Relaxed structures: amorphous SiO2/HfO2 with an oxide layer of 75% Zr and 25% Ba

Each slab has the added oxide between SiO2 below and HfO2 above. Learned potentials melted, quenched and relaxed it. DFT then relaxed only its middle, for up to 12 steps.

A slab (Ba2Hf24O110Si24Zr6), relaxed in r2SCAN:
166
Lattice="10.5 0 0 0 10.5 0 0 0 29" pbc="T T F"
O 4.412 6.795 5.126
O 7.144 5.593 5.227
O 6.762 8.245 5.265
O 9.366 8.758 5.274
O 7.743 0.365 5.46
O 1.712 7.989 5.456
Si 6.051 6.814 5.641
O 9.973 4.476 5.708
O 1.966 5.513 5.662
Si 2.872 6.86 5.846
Si 7.913 9.271 5.854
O 7.751 3.126 6.005
Si 8.308 4.665 6.03
O 5.55 1.588 6.135
Si 0.274 8.526 6.094
Si 7.18 1.645 6.335
Si 0.908 4.649 6.567
O 0.64 10.018 6.585
O 3.124 0.401 6.686
O 1.903 3.441 7.09
Si 4.538 0.977 7.253
O 5.881 6.712 7.253
O 10.245 7.582 7.293
O 8.402 5.485 7.428
O 3.268 7.054 7.424
O 7.734 9.245 7.503
Si 1.796 0.036 7.556
O 4.245 4.676 7.628
O 7.498 1.3 7.913
O 0.429 5.288 8
Si 4.544 6.226 8.011
Si 3.195 3.532 8.102
Si 9.655 6.299 8.078
O 5.365 10.351 8.104
O 4.045 2.17 8.211
O 1.057 1.199 8.45
Si 6.973 10.341 8.461
O 2.264 9.379 8.601
O 4.594 6.57 9.561
O 9.326 6.629 9.608
O 2.896 3.768 9.707
O 10.42 9.703 9.701
Si 0.521 0.738 9.939
Si 1.457 9.15 9.993
O 7.269 10.391 10.01
O 6.977 5.819 10.34
O 1.829 0.097 10.777
O 10.126 1.725 10.818
Si 5.442 6.059 10.818
Si 8.283 6.719 10.837
O 1.654 7.781 10.753
O 4.814 2.119 10.905
Ba 7.255 2.899 10.956
Si 3.837 3.363 11.003
O 7.896 8.219 11.156
O 4.867 4.641 11.311
Si 7.404 9.722 11.544
O 5.419 7.161 11.961
O 8.768 5.918 12.146
O 8.649 0.064 12.178
O 6.056 9.89 12.322
Si 9.63 1.336 12.421
O 2.969 3.196 12.386
Si 1.74 7.454 12.381
O 1.953 5.868 12.596
Ba 3.744 0.471 12.74
O 3.168 8.242 12.766
O 8.845 2.618 12.941
O 0.477 0.879 13.22
Si 4.517 7.508 13.248
O 0.554 8.084 13.183
Si 8.438 6.214 13.74
Zr 2.848 4.592 13.817
O 4.222 6.079 13.979
O 8.561 7.755 14.134
O 7.008 5.571 14.157
O 5.244 8.185 14.496
O 9.691 5.543 14.576
Si 0.578 0.66 14.855
O 5.226 0.828 14.863
Zr 10.382 7.884 15.15
O 2.143 0.648 15.306
O 1.683 4.1 15.335
O 10.339 9.825 15.323
O 4.527 3.981 15.377
O 10.3 1.927 15.461
Zr 9.809 3.772 15.577
Zr 5.69 6.117 15.596
O 1.789 7.36 15.621
Zr 5.972 9.609 15.835
Zr 5.915 2.365 15.855
O 7.8 3.572 16.046
O 7.343 0.635 16.212
O 6.881 7.629 16.263
Hf 2.958 3.967 17.027
O 4.044 6.08 16.99
O 4.256 9.573 16.96
O 4.189 2.136 17.093
O 9.824 7.536 17.24
Hf 2.753 0.539 17.259
Hf 2.451 7.381 17.449
O 9.923 4.112 17.549
O 6.412 5.478 17.508
O 1.771 2.371 17.67
O 1.728 9.338 17.697
O 6.49 2.361 17.832
O 1.708 5.536 17.759
O 6.572 9.408 17.836
O 9.937 0.546 17.934
Hf 7.89 7.575 18.031
Hf 7.833 4.024 18.121
Hf 7.916 0.574 18.161
O 3.943 4.077 18.878
O 8.603 5.822 18.908
Hf 0.186 2.231 19.029
O 8.667 2.388 19.019
Hf 0.116 5.698 19.027
O 3.916 7.617 19.041
O 8.667 9.185 18.995
Hf 0.156 9.392 19.022
O 3.877 0.541 19.129
Hf 5.069 5.828 19.061
Hf 5.023 9.338 19.139
Hf 4.997 2.287 19.191
O 1.018 7.497 19.492
O 6.411 7.458 19.574
O 1.149 0.552 19.699
O 6.404 0.594 19.684
O 0.933 4.016 19.718
O 6.379 4.093 19.68
O 5.168 2.292 21.293
O 10.422 2.291 21.269
O 5.167 5.792 21.292
O 10.421 5.79 21.269
O 5.167 9.291 21.293
O 10.421 9.29 21.269
O 2.45 2.284 21.478
O 7.695 2.294 21.477
O 2.449 5.786 21.476
O 7.694 5.791 21.477
O 2.45 9.287 21.479
O 7.692 9.292 21.479
Hf 1.336 0.536 21.757
Hf 6.58 0.542 21.774
Hf 1.335 4.036 21.754
Hf 6.58 4.041 21.775
Hf 1.335 7.537 21.754
Hf 6.58 7.54 21.774
Hf 3.915 2.285 22.876
Hf 9.172 2.291 22.857
Hf 3.914 5.786 22.874
Hf 9.172 5.79 22.857
Hf 3.916 9.285 22.876
Hf 9.171 9.29 22.857
O 5.21 0.539 23.249
O 10.463 0.54 23.225
O 10.466 4.037 23.225
O 5.211 7.537 23.249
O 10.465 7.541 23.224
O 2.767 0.535 23.297
O 8.024 0.543 23.292
O 2.768 4.036 23.292
O 5.211 4.039 23.25
O 8.026 4.043 23.293
O 2.767 7.535 23.292
O 8.025 7.54 23.291

A slab (Ba2Hf24O110Si24Zr6), relaxed in r2SCAN:
166
Lattice="10.5 0 0 0 10.5 0 0 0 29" pbc="T T F"
O 4.008 6.889 5.146
O 0.987 2.714 5.283
O 1.86 5.415 5.272
O 1.375 8.033 5.329
O 0.278 0.039 5.476
O 5.607 4.732 5.516
O 6.736 7.254 5.53
Si 2.464 6.873 5.742
O 9.162 8.438 5.683
Si 5.41 6.345 5.84
O 5.872 1.86 5.867
Si 0.933 4.253 5.905
O 9.908 4.815 6.011
Si 0.179 8.973 5.982
Si 1.073 1.298 6.135
O 6.916 9.828 6.129
Si 6.163 3.413 6.333
Si 7.649 8.38 6.321
O 2.594 0.757 6.356
O 7.766 3.491 6.351
Si 6.219 0.589 6.864
Si 8.824 4.387 7.151
O 1.383 4.031 7.434
O 5.21 6.527 7.438
O 2.664 7.051 7.362
O 4.829 0.07 7.56
O 0.377 8.959 7.581
O 0.527 1.597 7.665
Si 3.307 0.58 7.811
O 5.564 3.476 7.834
O 8.032 5.595 7.831
O 7.77 8.082 7.931
O 7.292 1.156 7.976
Si 3.836 6.4 8.289
O 3.392 2.081 8.434
Si 0.557 3.048 8.413
O 9.531 3.603 8.391
O 3.46 4.846 8.412
Si 4.21 3.451 8.697
O 2.446 10.055 8.774
Si 7.893 6.77 8.889
Si 0.683 9.698 8.958
O 9.698 10.491 9.135
Si 8.246 0.791 9.338
O 6.479 6.763 9.601
O 3.939 7.242 9.676
O 0.846 2.825 9.975
O 8.926 6.314 10.07
O 7.105 0.012 10.19
O 0.591 8.684 10.248
O 8.784 1.987 10.335
O 4.672 3.538 10.278
Si 5.323 7.183 10.561
O 7.113 4.445 10.667
Si 10.065 2.741 11.029
O 8.356 8.538 11.106
Si 8.412 5.254 11.245
Si 5.619 4.375 11.307
O 5.641 8.57 11.29
O 9.631 4.227 11.442
Si 9.934 8.667 11.47
Si 7.051 9.48 11.454
O 5.061 5.935 11.558
O 10.114 10.135 12.091
O 0.143 2.077 12.377
O 10.353 7.55 12.541
Ba 2.648 7.771 12.487
O 7.994 5.893 12.673
O 5.716 3.85 12.809
O 7.044 10.097 12.887
O 2.13 5.444 12.981
Si 0.166 0.672 13.181
O 1.698 0.209 13.548
Ba 6.216 1.532 14.055
Zr 9.209 6.793 14.166
Zr 5.964 5.217 14.438
O 9.72 0.707 14.472
O 4.342 6.578 14.46
Zr 2.47 5.07 14.748
O 3.441 9.174 14.798
Si 2.557 0.04 14.952
O 4.265 4.02 15.035
O 0.057 5.769 15.118
O 3.593 1.255 15.152
O 7.198 3.841 15.169
O 7.366 6.684 15.197
O 9.914 8.332 15.315
O 1.814 3.405 15.956
O 2.304 6.676 16.037
O 1.464 10.362 16.141
Zr 4.011 7.731 16.168
Zr 9.51 10.216 16.19
O 7.616 1.142 16.384
Hf 3.815 2.745 16.561
Hf 0.423 6.983 16.788
O 5.269 6.216 16.973
O 7.905 9.139 16.984
Hf 7.553 3.232 17.061
O 5.556 3.542 17.23
Zr 7.097 7.155 17.36
O 9.469 3.684 17.505
O 9.091 6.532 17.482
O 4.87 1.138 17.624
O 5.449 8.763 17.572
O 10.276 1.053 17.678
Hf 1.046 3.44 17.79
O 0.041 8.815 17.777
O 2.831 8.475 17.863
Hf 6.689 0.093 17.959
O 3.227 4.115 18.105
O 0.77 5.387 18.059
O 2.337 1.754 18.218
Hf 1.498 10.249 18.253
O 7.293 4.941 18.464
O 7.488 2.019 18.75
Hf 5.014 4.845 18.763
Hf 9.333 5.188 19.111
O 7.556 7.528 19.273
Hf 4.234 8.624 19.337
Hf 4.035 1.453 19.441
Hf 9.258 1.465 19.421
Hf 9.223 8.519 19.422
O 8.115 10.247 19.385
O 4.898 6.742 19.702
O 2.894 10.226 19.695
O 10.416 3.277 19.773
O 5.404 10.332 19.793
O 5.127 3.162 19.896
O 10.286 6.827 19.905
O 0.129 10.306 19.878
O 4.047 1.526 21.516
O 9.297 1.53 21.504
O 4.046 5.026 21.516
O 9.3 5.032 21.501
O 4.043 8.533 21.516
O 9.297 8.54 21.502
O 1.328 1.531 21.707
O 6.575 1.528 21.71
O 1.329 5.028 21.703
O 6.575 5.031 21.702
O 1.326 8.532 21.709
O 6.572 8.531 21.703
Hf 0.214 3.279 21.987
Hf 5.461 3.279 21.996
Hf 0.216 6.78 21.985
Hf 5.46 6.78 21.997
Hf 0.212 10.282 21.989
Hf 5.458 10.279 21.999
Hf 2.798 1.527 23.102
Hf 8.052 1.528 23.092
Hf 2.797 5.025 23.1
Hf 8.051 5.031 23.086
Hf 2.796 8.529 23.102
Hf 8.05 8.531 23.088
O 1.65 3.28 23.523
O 4.095 3.275 23.472
O 6.905 3.283 23.517
O 9.345 3.281 23.457
O 1.653 6.777 23.518
O 4.095 6.778 23.472
O 6.906 6.781 23.516
O 9.348 6.783 23.454
O 1.651 10.28 23.523
O 4.094 10.278 23.477
O 6.904 10.277 23.521
O 9.346 10.282 23.465

A slab (Ba2Hf24O110Si24Zr6), relaxed in r2SCAN:
166
Lattice="10.5 0 0 0 10.5 0 0 0 29" pbc="T T F"
O 7.545 0.778 5.046
O 10.329 0.141 5.162
O 1.851 8.677 5.274
O 4.796 1.503 5.39
O 2.276 0.732 5.54
O 2.401 5.958 5.492
O 6.737 3.185 5.558
Si 8.825 0.057 5.775
Si 6.364 1.635 5.803
O 4.416 7.71 5.775
O 8.548 8.969 5.77
Si 2.773 7.508 5.928
Si 1.202 10.078 5.868
O 6.147 5.694 5.97
O 2.776 3.269 6.05
Si 3.366 1.736 6.157
O 0.393 4.509 6.506
Si 2.027 4.667 6.46
Si 6.69 4.343 6.671
O 9.346 6.672 6.711
Si 5.548 6.995 6.732
Si 8.456 7.984 7.036
O 8.212 4.478 7.213
O 6.854 7.806 7.244
O 8.913 0.657 7.307
Si 9.656 5.201 7.322
O 6.475 1.238 7.386
O 2.497 7.604 7.527
O 0.888 9.844 7.458
O 3.584 1.217 7.673
O 5.593 3.934 7.813
O 2.55 5.073 7.948
O 4.798 6.534 8.092
O 9.142 8.653 8.34
Si 7.773 1.135 8.369
Si 3.217 6.475 8.438
Si 0.05 9.358 8.76
O 10.115 5.268 8.869
O 7.586 2.612 9.082
Si 4.096 1.425 9.216
Si 6.194 3.514 9.286
O 7.653 0.102 9.614
O 0.397 7.868 9.569
O 4.852 2.749 9.742
O 5.131 0.28 9.8
O 10.453 10.48 9.898
Si 10.137 6.448 10.03
O 2.952 6.62 9.993
O 2.792 1.345 10.165
O 6.524 4.707 10.317
O 2.569 9.279 10.318
O 8.55 6.341 10.555
Si 6.479 0.367 10.715
Si 3.047 7.855 10.999
Si 2.652 0.133 11.205
O 4.628 8.053 11.335
Si 7.679 5.221 11.359
O 0.407 6.027 11.358
Si 10.316 0.011 11.529
O 6.801 1.742 11.528
O 9.377 1.29 11.866
O 8.416 3.826 11.872
O 6.405 9.77 11.927
O 1.319 0.468 12.074
Si 8.155 2.278 12.294
O 9.959 9.193 12.348
O 3.855 10.455 12.299
O 2.317 7.759 12.393
Si 4.929 9.204 12.413
O 7.094 5.914 12.73
Zr 0.549 7.082 13.035
O 8.006 1.994 13.887
O 9.136 7.064 13.914
O 4.978 8.724 13.925
O 1.042 5.406 13.987
Si 7.834 6.147 14.191
Ba 7.994 9.453 14.243
Ba 1.171 0.779 14.797
O 1.222 8.285 14.765
O 8.081 4.719 14.873
O 7.016 7.056 15.314
O 2.658 3.177 15.484
O 10.191 2.934 15.601
Hf 1.058 4.466 15.629
Zr 8.167 2.944 15.689
Zr 4.44 8.967 15.86
O 6.128 9.898 15.997
O 6.153 2.164 16.079
O 5.616 4.819 16.105
O 3.087 10.409 16.159
Zr 4.458 3.263 16.329
O 10.112 5.854 16.412
Zr 0.592 7.731 16.43
O 9.873 9.417 16.508
O 2.139 6.008 16.658
Zr 6.36 6.308 17.083
O 4.685 7.36 17.051
O 8.276 1.332 17.155
Hf 6.259 0.663 17.529
O 4.299 1.741 17.801
O 8.033 3.984 17.832
O 1.612 8.892 17.882
O 0.909 1.082 18.042
Hf 9.54 0.107 18.108
O 0.905 3.989 18.079
O 4.119 4.27 18.148
Hf 2.797 0.243 18.229
Hf 9.572 5.268 18.239
O 8.334 6.834 18.241
O 4.623 9.713 18.159
O 7.67 9.717 18.317
Hf 2.453 5.413 18.529
O 0.559 6.506 18.938
O 6.097 7.029 19.199
O 6.287 1.71 19.359
O 9.502 1.659 19.645
Hf 0.882 2.617 19.6
Hf 4.471 2.903 19.635
Hf 7.847 2.959 19.646
O 2.967 6.987 19.648
Hf 4.582 8.26 19.57
Hf 7.751 8.25 19.613
O 2.72 1.688 19.748
Hf 1.198 8.187 19.712
O 9.79 9.162 19.841
O 9.61 4.233 20.092
O 2.737 9.542 20.094
O 2.581 4.144 20.176
O 6.167 4.097 20.171
O 6.155 9.348 20.268
O 0.931 2.991 21.78
O 4.433 2.991 21.778
O 7.935 2.993 21.776
O 0.924 8.242 21.773
O 4.434 8.241 21.773
O 7.944 8.243 21.773
O 0.932 0.27 21.967
O 4.433 0.266 21.969
O 7.935 0.269 21.964
O 0.93 5.517 21.969
O 4.431 5.516 21.97
O 7.932 5.519 21.965
Hf 2.679 4.402 22.263
Hf 6.182 4.403 22.26
Hf 9.68 4.4 22.261
Hf 2.68 9.655 22.256
Hf 6.185 9.654 22.255
Hf 9.683 9.65 22.258
Hf 0.931 1.736 23.362
Hf 4.433 1.738 23.36
Hf 7.935 1.736 23.358
Hf 0.929 6.989 23.357
Hf 4.432 6.988 23.356
Hf 7.934 6.988 23.356
O 2.682 3.031 23.735
O 6.184 3.03 23.731
O 9.678 3.028 23.734
O 2.678 8.282 23.724
O 6.185 8.281 23.724
O 9.683 8.28 23.736
O 2.682 0.59 23.784
O 6.184 0.589 23.783
O 9.682 0.585 23.785
O 2.68 5.842 23.785
O 6.182 5.841 23.783
O 9.679 5.837 23.785

A slab (Ba2Hf24O110Si24Zr6), relaxed in r2SCAN:
166
Lattice="10.5 0 0 0 10.5 0 0 0 29" pbc="T T F"
O 3.939 5.173 5.242
O 6.318 6.711 5.219
O 8.316 8.392 5.397
O 9.181 1.003 5.539
O 1.421 1.264 5.473
O 1.202 4.577 5.537
O 3.978 0.631 5.674
O 8.992 4.563 5.735
O 10.44 6.802 5.745
O 5.67 9.144 5.705
O 0.269 9.429 5.673
O 6.534 1.057 5.898
Si 5.37 5.598 5.91
Si 6.825 8.054 5.98
Si 0.126 0.5 6.056
O 6.305 4.277 6.067
Si 2.709 4.539 6.13
Si 9.786 8.22 6.104
Si 10.389 5.257 6.218
Si 5.329 0.082 6.348
Si 2.78 1.459 6.342
O 3.137 3.019 6.427
Si 7.97 1.132 6.62
Si 7.769 4.099 6.725
O 8.038 2.604 7.256
O 4.993 6.322 7.311
O 2.613 5.385 7.514
O 7.034 8.044 7.609
O 0.086 0.824 7.669
O 9.595 8.329 7.719
O 8.042 10.459 7.732
O 2.591 0.856 7.843
O 10.423 5.112 7.852
O 5.168 0.045 7.971
O 7.86 4.992 8.075
Si 8.206 8.943 8.298
Si 3.793 6.082 8.354
O 3.208 7.573 8.749
Si 1.27 0.757 8.77
Si 9.235 4.966 8.944
O 1.576 9.803 9.478
Si 5.087 0.28 9.552
O 4.193 5.187 9.622
O 1.181 2.02 9.791
O 9.638 3.595 9.792
Si 2.808 8.731 9.848
O 7.956 8.685 9.841
O 4.391 1.671 10.068
O 8.87 6 10.138
O 4.171 9.593 10.133
O 6.624 0.325 10.174
Si 0.53 3.303 10.593
O 1.316 4.693 10.858
O 6.289 5.832 11.023
Si 7.411 9.644 11.005
Si 4.811 5.214 11.114
O 2.423 7.946 11.166
Si 7.877 5.888 11.461
Si 4.346 2.17 11.609
O 4.948 3.666 11.693
O 8.796 9.816 11.873
Zr 1.657 6.361 12.049
O 0.317 2.668 12.135
O 0.017 7.504 12.108
O 6.295 9.284 12.114
O 3.802 5.875 12.184
O 7.982 7.318 12.235
O 2.884 2.081 12.32
O 8.204 4.649 12.399
O 5.396 1.284 12.479
Si 9.218 8.314 12.571
Ba 8.156 2.392 13.062
Si 1.485 2.098 13.16
Si 5.623 10.304 13.159
O 4.22 9.657 13.528
O 0.914 0.766 13.877
O 1.57 5.539 13.942
O 9.247 8.648 14.137
O 6.624 0.173 14.391
O 1.721 8.195 14.369
Ba 4.438 4.95 14.506
O 1.705 2.946 14.569
O 5.914 2.889 15.15
Zr 3.336 9.015 15.126
Zr 0.172 8.71 15.446
Zr 0.91 4.847 15.622
Zr 0.923 1.381 15.895
O 10.003 3.312 15.94
O 4.093 7.298 15.9
O 9.766 0.117 16.009
Hf 6.132 1.26 16.008
O 10.268 6.748 16.093
O 4.448 0.065 16.171
O 1.854 10.088 16.167
O 2.675 4.437 16.574
O 7.718 1.522 17.411
O 2.523 1.778 17.608
O 5.266 5.168 17.713
O 8.097 5.216 17.673
O 8.111 8.602 17.724
O 0.137 5.004 17.81
O 0.06 8.765 17.751
O 10.395 1.671 17.894
O 5.113 1.862 17.853
Hf 9.214 3.475 17.883
Hf 9.308 6.894 17.949
Hf 4.262 7.046 17.873
O 5.374 8.821 17.939
Hf 9.13 10.412 17.96
Zr 3.811 3.591 18.061
Hf 3.893 10.439 18.136
O 2.873 8.542 18.22
O 2.888 5.899 18.796
Hf 1.296 1.741 19.34
Hf 6.523 1.717 19.338
Hf 6.636 5.174 19.263
Hf 1.249 8.861 19.348
O 7.719 3.364 19.352
Hf 1.268 5.104 19.438
Hf 6.744 8.629 19.35
O 7.852 6.877 19.545
O 7.68 10.493 19.478
O 2.398 0.066 19.573
O 2.458 3.423 19.561
O 0.169 6.968 19.679
O 5.116 0.094 19.799
O 10.387 3.426 19.782
O 5.199 3.53 19.805
O 5.316 6.95 19.753
O 10.382 10.423 19.755
O 1.1 1.713 21.456
O 6.351 1.714 21.458
O 1.101 5.222 21.454
O 6.351 5.219 21.458
O 1.103 8.72 21.455
O 6.352 8.72 21.458
O 9.072 5.223 21.65
O 3.824 1.723 21.651
O 9.073 1.724 21.651
O 3.824 5.222 21.652
O 3.824 8.722 21.651
O 9.075 8.721 21.651
Hf 4.938 3.473 21.944
Hf 10.187 3.474 21.941
Hf 4.939 6.974 21.941
Hf 10.189 6.972 21.939
Hf 4.939 10.472 21.941
Hf 10.189 10.473 21.939
Hf 2.353 1.719 23.04
Hf 7.603 1.72 23.042
Hf 2.352 5.221 23.04
Hf 7.604 5.221 23.042
Hf 2.353 8.721 23.04
Hf 7.605 8.721 23.041
O 1.06 3.474 23.41
O 6.31 3.471 23.416
O 1.06 6.974 23.412
O 6.31 6.975 23.414
O 1.06 10.472 23.412
O 6.311 10.473 23.414
O 3.501 3.471 23.468
O 8.752 3.473 23.468
O 3.501 6.971 23.465
O 8.752 6.97 23.466
O 3.501 10.472 23.465
O 8.752 10.471 23.464

A slab (Ba2Hf24O110Si24Zr6), relaxed in r2SCAN:
166
Lattice="10.5 0 0 0 10.5 0 0 0 30" pbc="T T F"
O 1.486 5.811 5.48
O 2.027 2.975 5.736
O 1.448 0.438 5.774
O 0.643 8.482 5.837
O 9.312 0.175 6.155
O 3.98 1.221 6.152
O 10.128 4.132 6.233
Si 1.259 4.335 6.194
O 6.756 0.891 6.317
Si 1.515 7.2 6.389
O 5.111 9.277 6.398
Si 0.287 9.986 6.396
Si 2.407 1.551 6.47
O 3.102 7.544 6.603
Si 5.26 0.381 6.722
Si 8.188 0.898 7.129
Si 4.492 8.036 7.281
O 7.865 5.227 7.41
O 8.543 2.497 7.456
Si 9.067 4.085 7.489
O 5.612 6.841 7.477
O 1.867 4.511 7.697
O 0.76 6.857 7.796
O 0.387 9.993 8.019
O 2.063 1.444 8.1
O 5.217 0.581 8.323
Si 6.961 6.324 8.275
O 8.077 10.421 8.474
Si 0.943 5.465 8.617
O 10.018 4.666 8.74
O 7.754 7.709 8.708
O 4.125 8.691 8.738
Si 0.948 0.635 9.021
O 10.42 1.892 9.337
Si 7.735 9.177 9.439
Si 4.861 9.972 9.431
O 6.608 5.379 9.591
O 6.262 9.442 10.045
O 1.578 5.818 10.067
O 8.075 3.082 10.163
O 1.429 0.067 10.436
Si 9.611 2.62 10.539
O 8.861 9.249 10.559
Si 7.026 4.264 10.706
O 3.906 10.32 10.662
O 2.25 8.158 11.176
O 10.225 3.96 11.339
Si 1.271 6.85 11.301
O 10.182 7.18 11.256
Si 2.528 9.742 11.3
O 5.733 3.575 11.391
O 9.825 1.498 11.689
O 7.839 4.987 11.907
Si 9.325 8.459 11.893
Si 9.216 4.502 12.567
O 0.039 9.256 12.62
O 4.466 1.711 12.726
O 1.638 6.108 12.725
Si 5.224 3.177 12.907
O 8.058 8.308 12.874
O 2.716 10.233 12.88
Ba 1.889 2.97 13.04
O 8.086 0.665 13.35
Si 9.387 1.549 13.254
O 5.412 9.795 13.405
Si 4.193 0.307 13.539
O 9.207 3.168 13.508
O 4.082 4.117 13.503
O 9.73 5.716 13.452
O 6.515 3.107 13.899
Si 0.694 6.032 14.096
O 0.114 1.083 14.225
Zr 7.266 9.627 14.285
Zr 0.529 9.527 14.508
O 0.739 7.434 14.892
O 1.053 4.723 14.98
O 3.818 0.713 15.067
O 9.232 9.157 15.184
Si 6.926 2.62 15.408
O 6.913 0.989 15.55
O 8.273 3.233 16.031
Ba 3.925 4.774 16.042
O 6.03 9.338 16.049
O 8.981 6.153 16.1
O 5.609 2.856 16.354
O 3.049 8.244 16.433
Zr 9.863 4.46 16.648
O 0.917 9.753 16.584
Hf 5.073 0.846 16.686
Zr 9.942 7.697 16.878
O 5.798 6.33 16.957
Hf 4.906 8.101 17.067
O 0.531 2.64 17.168
Hf 10.24 0.77 17.509
O 0.646 5.9 17.481
O 9.06 9.513 17.683
O 3.745 1.817 18.031
Hf 2.303 9.258 18.103
O 4.256 9.918 18.066
O 6.21 0.954 18.507
O 8.624 4.452 18.465
O 8.746 7.227 18.506
O 8.693 1.282 18.617
O 3.171 4.482 18.583
O 6.018 4.324 18.702
Hf 6.967 6.126 18.657
O 6.255 8.154 18.724
O 1.264 0.617 18.766
Hf 2.067 2.591 18.779
O 3.441 7.533 18.787
O 0.785 8.098 18.871
Zr 7.52 9.892 18.969
Zr 7.224 2.731 19.062
Hf 1.849 6.037 19.189
O 0.84 4.006 19.519
Hf 4.536 0.846 20.074
Hf 4.551 4.405 20.194
O 5.625 6.209 20.229
Hf 9.691 7.751 20.232
Hf 9.619 4.52 20.308
Hf 4.728 8.115 20.328
O 5.636 2.568 20.421
O 3.224 9.638 20.526
O 5.832 9.838 20.494
O 3.056 2.49 20.565
O 0.403 6.191 20.579
O 8.534 9.415 20.584
O 8.35 2.951 20.673
O 8.332 6.151 20.66
O 3.134 5.934 20.761
O 4.324 0.868 22.342
O 9.571 0.878 22.33
O 4.328 4.371 22.339
O 9.573 4.375 22.333
O 4.328 7.863 22.345
O 9.575 7.872 22.334
O 1.797 0.863 22.526
O 7.044 0.878 22.533
O 1.798 4.363 22.527
O 7.046 4.38 22.538
O 1.802 7.862 22.532
O 7.046 7.875 22.537
Hf 2.914 2.615 22.819
Hf 8.159 2.628 22.818
Hf 2.916 6.111 22.823
Hf 8.161 6.127 22.822
Hf 2.914 9.614 22.824
Hf 8.159 9.627 22.817
Hf 0.324 0.866 23.914
Hf 5.575 0.873 23.927
Hf 0.325 4.363 23.917
Hf 5.575 4.373 23.929
Hf 0.326 7.864 23.918
Hf 5.577 7.871 23.931
O 1.473 2.612 24.34
O 4.281 2.623 24.296
O 6.724 2.624 24.349
O 9.532 2.623 24.29
O 1.47 6.111 24.341
O 4.278 6.115 24.304
O 9.53 6.121 24.295
O 1.469 9.613 24.341
O 4.278 9.62 24.303
O 6.721 9.624 24.346
O 9.528 9.627 24.288
O 6.723 6.127 24.355
